Relaxed structures from a DFT study of interstitial O in amorphous In-Zn oxide (In:Zn = 5:1)

They can include metastable forms and reference structures, such as a clean host or a free molecule. Learned potentials proposed many of the starting structures, and made any amorphous part.

A periodic cell (In60O103Zn12, charge -2), relaxed in r2SCAN:
175
Lattice="13.2382 0 0 0 13.2382 0 0 0 13.2382" pbc="T T T"
O 7.347 2.019 0.191
Zn 7.251 8.124 0.182
In 13.023 12.172 0.176
In 11.09 1.713 0.319
O 3.745 11.716 0.314
O 5.875 6.702 0.515
O 12.62 8.443 0.528
In 9.431 10.55 0.512
Zn 7.962 0.182 0.595
In 5.315 1.821 0.714
O 2.664 6.048 0.712
In 5.773 11.098 0.822
O 10.223 3.47 1.015
O 10.66 6.165 0.993
In 4.063 7.6 1.109
O 11.197 11.442 1.093
O 1.367 3.41 1.38
In 3.348 4.218 1.391
In 0.751 7.078 1.381
O 6.105 13.089 1.363
O 7.852 4.747 1.527
In 2.65 10.419 1.488
O 12.475 0.701 1.59
O 9.491 0.814 1.642
In 1.451 1.369 1.628
O 4.673 9.61 1.722
O 0.704 11.074 1.747
O 7.751 10.924 1.755
O 3.645 2.124 2.01
O 2.215 8.406 2.044
In 8.389 2.79 2.115
O 7.802 7.918 2.11
O 10.115 9.203 2.128
In 12.168 9.733 2.115
Zn 9.683 7.286 2.193
O 13.148 5.493 2.313
In 11.188 4.63 2.485
In 6.604 6.12 2.485
In 10.954 12.868 2.689
O 6.456 2.154 2.904
O 4.897 7.345 3.123
O 4.453 4.739 3.178
In 8.309 9.632 3.314
O 1.547 0.412 3.405
In 6.242 0.095 3.467
O 12.448 3.225 3.541
O 12.958 8.267 3.455
O 2.665 10.534 3.644
O 10.369 6.179 3.707
O 12.103 11.357 3.672
O 9.67 3.375 3.784
In 4.777 9.38 3.806
In 4.523 2.797 3.917
In 0.791 4.533 3.933
In 0.909 11.725 3.913
O 5.212 11.456 4.04
O 7.491 6.046 4.325
In 1.63 8.64 4.294
O 10.314 0.432 4.451
O 1.94 6.387 4.476
O 4.548 0.813 4.606
Zn 11.846 7.047 4.623
O 9.57 10.7 4.555
O 6.74 9.311 4.702
In 11.21 2.241 4.838
O 2.261 3.226 4.775
In 4.028 6.273 4.76
In 9.067 4.973 5.021
Zn 3.68 12.2 5.018
O 7.375 12.866 5.094
In 1.527 1.261 5.329
O 3.53 8.529 5.316
In 11.495 10.166 5.317
O 12.816 5.533 5.48
Zn 7.007 7.494 5.526
O 0.435 10.106 5.461
O 1.91 12.402 5.722
O 12.787 1.197 5.823
In 9.325 12.39 5.754
O 11.148 8.288 5.932
In 6.368 11.124 5.884
O 4.936 3.248 6.034
O 5.516 6.477 6.113
O 7.836 3.744 6.244
In 5.135 1.172 6.634
Zn 6.236 4.743 6.605
In 1.25 6.19 6.608
O 10.143 5.466 6.711
O 4.831 12.329 6.781
O 10.888 2.752 6.906
In 2.993 3.609 6.932
O 3.261 5.69 6.938
O 11.261 11.618 6.902
O 2.913 1.5 6.989
O 8.115 7.854 7
In 0.88 11.127 7.218
O 8.075 11.153 7.156
In 11.947 4.588 7.285
O 1.533 8.09 7.312
O 9.538 0.512 7.419
O 0.906 4.185 7.392
In 3.6 8.697 7.431
O 5.47 9.804 7.447
In 8.755 2.488 7.529
In 10.092 7.393 7.508
In 11.791 0.706 7.623
O 6.815 1.232 7.851
O 0.377 12.939 8.126
In 7.465 9.337 8.231
O 12.125 6.718 8.267
O 2.638 10.556 8.265
O 6.2 5.239 8.51
In 7.987 12.761 8.566
In 2.203 0.607 8.748
In 11.046 10.631 8.758
In 4.609 11.447 8.754
O 9.73 9.073 8.86
O 13.056 10.052 8.864
In 4.234 5.787 8.976
O 3.374 3.767 9.06
In 0.399 7.868 9.096
O 4.228 7.885 9.239
O 4.201 0.209 9.359
O 12.251 4.25 9.402
O 9.429 6.422 9.435
O 8.966 3.308 9.464
O 6.621 11.423 9.517
In 1.211 4.114 9.555
In 7.858 5.115 9.614
O 1.717 6.158 9.613
Zn 5.827 1.178 9.653
O 11.451 1.154 9.693
O 9.586 11.763 9.714
O 1.196 2.048 9.812
Zn 11.361 5.996 10.019
O 7.134 8.78 10.22
O 7.791 0.637 10.375
O 5.898 2.872 10.446
In 1.726 10.517 10.36
O 1.698 12.664 10.488
In 10.921 3.145 10.556
O 3.9 10.754 10.696
In 9.376 8.049 10.799
O 1.28 8.51 10.851
In 9.891 0.062 11.047
In 0.036 0.888 11.034
O 11.569 7.778 11.042
In 4.997 8.914 10.969
O 4.397 5.574 11.101
In 7.764 10.769 11.123
In 4.005 3.347 11.192
In 7.714 2.51 11.402
O 2.055 4.155 11.604
O 10.738 4.991 11.643
In 2.421 6.537 11.616
O 7.596 4.652 11.676
O 9.737 1.99 11.894
Zn 12.886 9.021 11.926
O 9.491 9.819 11.857
In 3.179 12.88 11.946
O 0.32 10.799 11.958
O 4.221 1.365 12.177
O 12.51 2.648 12.164
O 11.703 13.237 12.153
O 3.646 8.15 12.35
Zn 5.874 5.309 12.415
O 8.579 7.146 12.483
O 8.599 12.207 12.516
O 0.347 6.168 12.62
O 6.408 9.792 12.552
Zn 11.668 6.731 12.717
In 0.453 4.144 12.924
O 1.36 0.394 13.001
In 9.146 5.174 13.088
O 4.838 3.814 13.237

A periodic cell (In60O103Zn12, charge -2), relaxed in HSE06:
175
Lattice="13.2382 0 0 0 13.2382 0 0 0 13.2382" pbc="T T T"
O 4.813 3.802 0.015
Zn 7.265 8.133 0.137
O 7.328 2.007 0.202
In 13.007 12.178 0.173
In 11.065 1.725 0.306
O 3.708 11.65 0.319
O 5.893 6.708 0.512
O 12.681 8.438 0.545
In 9.435 10.578 0.501
Zn 7.939 0.165 0.619
In 5.304 1.824 0.737
O 2.69 6.032 0.706
In 5.752 11.078 0.842
O 10.229 3.477 1.028
O 10.666 6.162 0.987
In 4.076 7.585 1.093
O 11.198 11.454 1.087
O 1.348 3.416 1.337
In 3.33 4.197 1.417
In 0.788 7.037 1.371
O 6.07 13.068 1.37
O 7.846 4.746 1.507
In 2.624 10.384 1.522
O 12.435 0.728 1.584
O 9.485 0.818 1.631
In 1.365 1.409 1.684
O 4.656 9.588 1.732
O 7.757 10.929 1.734
O 0.695 11.084 1.739
O 3.626 2.112 2.024
O 2.223 8.374 2.05
In 8.382 2.799 2.115
O 7.842 7.958 2.068
O 10.136 9.225 2.1
In 12.183 9.735 2.112
Zn 9.726 7.305 2.203
O 13.165 5.527 2.388
In 11.21 4.635 2.482
In 6.679 6.187 2.464
In 10.955 12.878 2.68
O 6.444 2.135 2.901
O 4.915 7.309 3.107
O 4.343 4.686 3.232
In 8.324 9.654 3.295
O 1.483 0.421 3.422
In 6.21 0.084 3.478
O 12.945 8.331 3.512
O 12.438 3.252 3.583
O 10.409 6.172 3.7
O 2.623 10.517 3.653
O 12.101 11.362 3.665
O 9.661 3.379 3.777
In 4.791 9.344 3.804
In 4.51 2.759 3.947
In 0.894 11.721 3.925
In 0.767 4.563 4.01
O 5.19 11.421 4.013
O 7.594 6.118 4.273
In 1.626 8.643 4.325
O 10.317 0.429 4.435
O 1.94 6.413 4.528
O 4.556 0.796 4.644
O 9.59 10.659 4.564
In 4.023 6.255 4.742
Zn 11.849 7.059 4.656
O 6.753 9.294 4.675
In 11.186 2.242 4.842
O 2.203 3.223 4.806
In 9.088 4.98 5.016
Zn 3.67 12.179 5.012
O 7.425 12.747 4.988
In 1.476 1.261 5.341
O 3.548 8.532 5.323
In 11.519 10.153 5.308
O 12.834 5.567 5.538
Zn 7.014 7.471 5.539
O 0.439 10.124 5.493
O 1.891 12.411 5.716
In 9.344 12.366 5.73
O 12.749 1.194 5.838
In 6.384 11.095 5.851
O 5.55 6.37 6.034
O 11.148 8.301 5.963
O 4.907 3.181 6.076
O 7.868 3.741 6.221
Zn 6.23 4.657 6.615
In 5.028 1.113 6.744
O 10.156 5.495 6.697
In 1.28 6.198 6.653
O 4.84 12.26 6.718
O 10.881 2.778 6.893
In 2.977 3.61 6.931
O 11.254 11.608 6.881
O 2.823 1.515 6.983
O 3.281 5.679 6.958
O 8.108 7.856 7.018
In 0.873 11.155 7.235
O 8.066 11.151 7.152
In 11.937 4.609 7.3
O 1.548 8.091 7.339
O 9.551 0.513 7.379
O 0.906 4.207 7.41
In 3.594 8.722 7.445
In 8.751 2.478 7.511
In 10.084 7.402 7.516
O 5.481 9.793 7.457
In 11.778 0.712 7.625
O 6.839 1.205 7.795
In 7.469 9.342 8.228
O 0.372 12.954 8.165
O 12.114 6.746 8.303
O 2.635 10.582 8.257
O 6.238 5.203 8.515
In 8.021 12.761 8.546
In 11.038 10.632 8.727
In 4.633 11.46 8.723
In 2.199 0.631 8.767
O 9.725 9.083 8.871
O 13.037 10.069 8.851
In 4.286 5.756 8.962
O 4.274 0.304 9.051
O 3.37 3.771 9.06
In 0.391 7.902 9.102
O 4.238 7.841 9.207
O 8.974 3.316 9.433
O 12.245 4.249 9.398
O 9.423 6.442 9.445
In 1.212 4.122 9.546
O 6.625 11.498 9.528
Zn 5.897 1.178 9.626
In 7.888 5.112 9.626
O 11.442 1.173 9.68
O 1.652 6.166 9.656
O 9.623 11.789 9.692
O 1.194 2.057 9.836
Zn 11.365 6.01 10.034
O 7.094 8.825 10.207
O 7.833 0.673 10.34
In 1.786 10.546 10.368
O 5.895 2.838 10.483
In 10.899 3.155 10.536
O 1.784 12.7 10.521
O 3.945 10.715 10.622
In 9.406 8.069 10.801
O 1.301 8.556 10.826
In 4.987 8.894 10.93
In 9.88 0.063 11.045
In 13.232 0.901 10.999
O 4.416 5.545 11.086
O 11.577 7.802 11.077
In 7.709 10.781 11.134
In 4.013 3.343 11.194
In 7.71 2.503 11.428
O 2.073 4.15 11.585
O 10.729 4.984 11.634
In 2.449 6.503 11.601
O 7.609 4.633 11.675
O 9.737 1.993 11.883
Zn 12.949 9.036 11.945
O 9.419 9.825 11.866
O 0.375 10.832 11.965
O 12.489 2.642 12.146
In 3.072 12.946 12.126
O 11.705 13.234 12.13
O 4.218 1.353 12.184
O 3.669 8.102 12.321
Zn 5.877 5.284 12.437
O 8.58 7.134 12.441
O 8.583 12.223 12.499
O 0.358 6.135 12.64
O 6.381 9.805 12.556
Zn 11.692 6.743 12.732
In 0.465 4.111 12.865
O 1.304 0.434 13.063
In 9.156 5.185 13.082
